Relaxed crystal structures

AgCrO2 (R-3m), relaxed in r2SCAN+U+rVV10:
{"group": "R-3m", "cell": {"a": 2.969, "c": 18.582}, "sites": [["Ag", "3a", 0, 0, 0], ["Cr", "3b", 0, 0, 0.5], ["O", "6c", 0, 0, 0.1124]]}

GaCrO3 (R3c), relaxed in r2SCAN+U+rVV10:
{"group": "R3c", "cell": {"a": 4.99, "c": 13.438}, "sites": [["Cr", "6a", 0, 0, 0.3475], ["Ga", "6a", 0, 0, 0.1419], ["O", "18b", 0.3026, -0.001, 0.2498]]}

InCrO3 (R3c), relaxed in r2SCAN+U+rVV10:
{"group": "R3c", "cell": {"a": 5.255, "c": 13.694}, "sites": [["Cr", "6a", 0, 0, 0], ["In", "6a", 0, 0, 0.2851], ["O", "18b", 0.0568, 0.3513, 0.0719]]}

CrBO3 (R-3c), relaxed in r2SCAN+U+rVV10:
{"group": "R-3c", "cell": {"a": 4.579, "c": 14.233}, "sites": [["Cr", "6b", 0, 0, 0], ["B", "6a", 0, 0, 0.25], ["O", "18e", 0.3003, 0, 0.25]]}

InCr3O6 (R3), relaxed in r2SCAN+U+rVV10:
{"group": "R3", "cell": {"a": 5.115, "c": 13.699}, "sites": [["In", "3a", 0, 0, 0.14], ["Cr", "3a", 0, 0, 0.3476], ["Cr", "3a", 0, 0, 0.6548], ["Cr", "3a", 0, 0, 0.8547], ["O", "9b", 0.3168, 0.0101, 0.2571], ["O", "9b", 0.7259, 0.0317, 0.7522]]}

InCrO3 (R-3), relaxed in r2SCAN+U+rVV10:
{"group": "R-3", "cell": {"a": 5.231, "c": 14.078}, "sites": [["In", "6c", 0, 0, 0.3631], ["Cr", "6c", 0, 0, 0.1554], ["O", "18f", 0.3093, 0.0223, 0.2451]]}

NaCrO2 (I41/amd), relaxed in r2SCAN+U+rVV10:
{"group": "I4_1/amd", "origin": 1, "cell": {"a": 4.22, "c": 8.789}, "sites": [["Cr", "4a", 0, 0, 0], ["Na", "4b", 0, 0, 0.5], ["O", "8e", 0, 0, 0.2238]]}
